Relaxed structures: R-3m RbLuS2(0001) on Fm-3m CaS(100)

6 cells of RbLuS2(0001) on 5 of CaS(100), with [11-20] along [011]; the film is strained by +1.8% and −2.1% in the plane and +0.5% along its normal. The learned potential PET-MAD placed the film on the substrate, for up to three pairs of terminations. DFT then relaxed up to 6 Å on each side of the interface, with the rest of the substrate held and the rest of the film rigid, and the same atoms of each slab alone.

The interface (35 Ca, 18 Lu, 18 Rb and 71 S atoms), relaxed in r2SCAN+rVV10:
142
Lattice="4.0193 0 0 0 20.0965 0 0 0 56" pbc="T T F"
S 2.013 2.008 6.552
Ca 0.003 4.017 6.633
S 2.013 6.027 6.552
Ca 0.003 8.036 6.633
S 2.013 10.046 6.552
Ca 0.003 12.055 6.633
S 2.013 14.066 6.552
Ca 0.003 16.074 6.633
S 2.013 18.085 6.552
Ca 0.003 20.094 6.633
S 0.001 -0.001 9.427
Ca 2.012 2.009 9.392
S 0.001 4.019 9.427
Ca 2.012 6.028 9.392
S 0.001 8.038 9.427
Ca 2.012 10.048 9.392
S 0.001 12.057 9.427
Ca 2.012 14.067 9.392
S 0.001 16.076 9.427
Ca 2.012 18.086 9.392
Ca 0 0 12.249
S 2.01 2.01 12.249
Ca 0 4.019 12.249
S 2.01 6.029 12.249
Ca 0 8.039 12.249
S 2.01 10.048 12.249
Ca 0 12.058 12.249
S 2.01 14.068 12.249
Ca 0 16.077 12.249
S 2.01 18.087 12.249
S 0 0 15.091
Ca 2.01 2.01 15.091
S 0 4.019 15.091
Ca 2.01 6.029 15.091
S 0 8.039 15.091
Ca 2.01 10.048 15.091
S 0 12.058 15.091
Ca 2.01 14.068 15.091
S 0 16.077 15.091
Ca 2.01 18.087 15.091
Ca 0 0 17.933
S 2.01 2.01 17.933
Ca 0 4.019 17.933
S 2.01 6.029 17.933
Ca 0 8.039 17.933
S 2.01 10.048 17.933
Ca 0 12.058 17.933
S 2.01 14.068 17.933
Ca 0 16.077 17.933
S 2.01 18.087 17.933
S 0 4.022 20.75
Ca 2.01 2.003 20.774
Ca 2.01 6.037 20.791
S 0 8.038 20.803
Ca 2.01 10.038 20.794
S 0 12.052 20.753
Ca 2.01 14.07 20.77
S 0 16.08 20.775
Ca 2.01 18.088 20.796
S 0 20.093 20.784
Ca 0 4.004 23.492
Ca 0.001 12.076 23.501
Ca 0 0.027 23.577
S 2.01 2.026 23.624
Ca 0 8.032 23.622
S 2.01 14.055 23.616
Ca 0 16.048 23.557
S 2.01 6.005 23.67
S 2.01 10.065 23.677
S 2.01 18.084 23.678
Rb 2.022 4.554 27.193
Rb 2.022 11.209 27.211
Rb 2.024 17.911 27.227
S 2.024 0.114 29.259
S 0.013 3.451 29.253
S 2.024 6.822 29.256
S 0.014 10.142 29.271
S 2.024 13.511 29.266
S 0.014 16.835 29.281
Lu 2.023 2.341 30.693
Lu 0.014 5.728 30.695
Lu 2.024 9.037 30.709
Lu 0.014 12.427 30.701
Lu 2.024 15.73 30.713
Lu 0.014 19.125 30.703
S 0.014 1.27 32.146
S 2.024 4.604 32.137
S 2.024 11.3 32.146
S 2.024 18.002 32.147
S 0.014 7.961 32.155
S 0.015 14.658 32.162
Rb 2.025 0.186 34.501
Rb 0.015 3.536 34.501
Rb 2.025 6.885 34.501
Rb 0.015 10.235 34.501
Rb 2.025 13.584 34.501
Rb 0.015 16.934 34.501
S 2.023 2.41 36.878
S 0.014 5.76 36.878
S 2.023 9.109 36.878
S 0.014 12.459 36.878
S 2.023 15.808 36.878
S 0.014 19.157 36.878
Lu 0.015 1.303 38.322
Lu 2.025 4.652 38.322
Lu 0.015 8.002 38.322
Lu 2.025 11.351 38.322
Lu 0.015 14.701 38.322
Lu 2.025 18.05 38.322
S 2.025 0.194 39.766
S 0.015 3.544 39.766
S 2.025 6.893 39.766
S 0.015 10.243 39.766
S 2.025 13.592 39.766
S 0.015 16.942 39.766
Rb 2.025 2.419 42.14
Rb 0.015 5.769 42.14
Rb 2.025 9.118 42.14
Rb 0.015 12.468 42.14
Rb 2.025 15.817 42.14
Rb 0.015 19.166 42.14
S 0.012 1.329 44.452
S 2.022 4.691 44.456
S 0.012 8.028 44.452
S 2.022 11.39 44.456
S 0.012 14.727 44.452
S 2.022 18.089 44.456
Lu 2.019 0.249 45.918
Lu 0.009 3.566 45.912
Lu 2.019 6.948 45.918
Lu 0.009 10.265 45.912
Lu 2.019 13.647 45.918
Lu 0.009 16.964 45.912
S 2.023 2.476 47.364
S 0.012 5.842 47.367
S 2.023 9.175 47.364
S 0.012 12.541 47.367
S 2.023 15.874 47.364
S 0.012 19.24 47.367
Rb 2.023 4.737 49.441
Rb 2.023 11.436 49.441
Rb 2.023 18.135 49.441

The strained slab of R-3m RbLuS2(0001) alone (18 Lu, 18 Rb and 36 S atoms), relaxed in r2SCAN+rVV10:
72
Lattice="4.0193 0 0 0 20.0965 0 0 0 35.84" pbc="T T F"
Rb 2.032 4.546 6.839
Rb 2.032 11.245 6.839
Rb 2.033 17.942 6.84
S 2.032 0.124 8.863
S 0.022 3.453 8.865
S 2.032 6.823 8.862
S 0.023 10.152 8.866
S 2.032 13.522 8.863
S 0.023 16.851 8.867
Lu 2.032 2.343 10.308
Lu 0.023 5.735 10.306
Lu 2.032 9.042 10.308
Lu 0.023 12.434 10.306
Lu 2.032 15.741 10.309
Lu 0.023 19.132 10.306
S 2.033 4.608 11.743
S 2.033 11.307 11.743
S 2.033 18.006 11.744
S 0.023 1.272 11.752
S 0.023 7.971 11.752
S 0.023 14.67 11.753
Rb 2.034 0.195 14.103
Rb 0.025 3.545 14.103
Rb 2.034 6.894 14.103
Rb 0.025 10.243 14.103
Rb 2.034 13.593 14.103
Rb 0.025 16.942 14.103
S 2.033 2.419 16.48
S 0.024 5.768 16.48
S 2.033 9.118 16.48
S 0.024 12.467 16.48
S 2.033 15.817 16.48
S 0.024 19.166 16.48
Lu 0.025 1.312 17.924
Lu 2.034 4.661 17.924
Lu 0.025 8.011 17.924
Lu 2.034 11.36 17.924
Lu 0.025 14.709 17.924
Lu 2.034 18.059 17.924
S 2.034 0.203 19.367
S 0.025 3.553 19.367
S 2.034 6.902 19.367
S 0.025 10.251 19.367
S 2.034 13.601 19.367
S 0.025 16.95 19.367
Rb 2.034 2.428 21.742
Rb 0.025 5.778 21.742
Rb 2.034 9.127 21.742
Rb 0.025 12.476 21.742
Rb 2.034 15.826 21.742
Rb 0.025 19.175 21.742
S 0.021 1.338 24.054
S 2.031 4.7 24.058
S 0.021 8.037 24.054
S 2.031 11.399 24.058
S 0.021 14.736 24.054
S 2.031 18.098 24.058
Lu 2.029 0.258 25.52
Lu 0.019 3.575 25.514
Lu 2.029 6.957 25.52
Lu 0.019 10.274 25.514
Lu 2.029 13.655 25.52
Lu 0.019 16.972 25.514
S 2.033 2.485 26.966
S 0.021 5.851 26.969
S 2.033 9.184 26.966
S 0.021 12.55 26.969
S 2.033 15.883 26.966
S 0.021 19.248 26.969
Rb 2.033 4.746 29.043
Rb 2.033 11.444 29.043
Rb 2.033 18.143 29.043
